Crystal record: NbGaF6 (Fm-3m)

The starting structure is a guess, made by putting other elements into a structure that a learned potential had relaxed, and scaling its cell.

Method
The geometry is from PBEsol (Quantum ESPRESSO, 50 Ry cutoff) under symmetry constraints. Single-point runs followed with the hybrid HSE06 (VASP) and v2-sregTM (VASP). Values from the machine-learned potential PET-MAD-S 1.6 follow a separate relaxation.

Computing times, on virtual CPUs of a shared Intel Xeon server
Method | k-points | One run
PBEsol (Quantum ESPRESSO) | 5×5×5 | 2.5 min on 1 CPU
v2-sregTM (VASP) | 5×5×5 | not given
HSE06 (VASP) | 3×3×3 | not given
HSE12 (VASP) | 3×3×3 | not given
PET-MAD-S 1.6 | n/a | under 1 s on 1 CPU
One run is the wall time to compute the 8-atom cell from scratch, at fixed geometry with those k-points, plus any analysis of its bands, orbitals and charges, which differs between methods.

v2-sregTM is a simplified and regularised form of Tao and Mo's meta-GGA. v2-sregTM typically makes a semiconductor's gap 0.9 eV too narrow.

Structure
The crystal is cubic, Fm-3m (No. 225), with a = 8.974 Å. Its sites are F 24e (0, 0, 0.288); Ga 4a (0, 0, 0); Nb 4b (0, 0, 1/2). Nb has 6 F at 1.91 Å; Ga has 6 F at 2.58 Å.

Stability
At 0 K, PBEsol finds a vibration that is very soft or unstable.

Properties
Property | Method and value
Band gap (eV) | PBEsol gives 3.17, HSE06 gives 4.10, v2-sregTM gives 3.15
Formation energy (eV/atom) | PBEsol gives −2.762, PET-MAD-S 1.6 gives −2.905
Volume per atom (Å³) | PBEsol gives 22.59, PET-MAD-S 1.6 gives 23.92
Harmonic-mean hole mass (m_e) | v2-sregTM gives 0.97
Highest TO phonon at Γ (cm⁻¹) | PBEsol gives 658, PET-MAD-S 1.6 gives 654

In PBEsol the gap is direct; the valence edge is mainly Ga s and F p; the conduction edge is mainly Nb d and F p.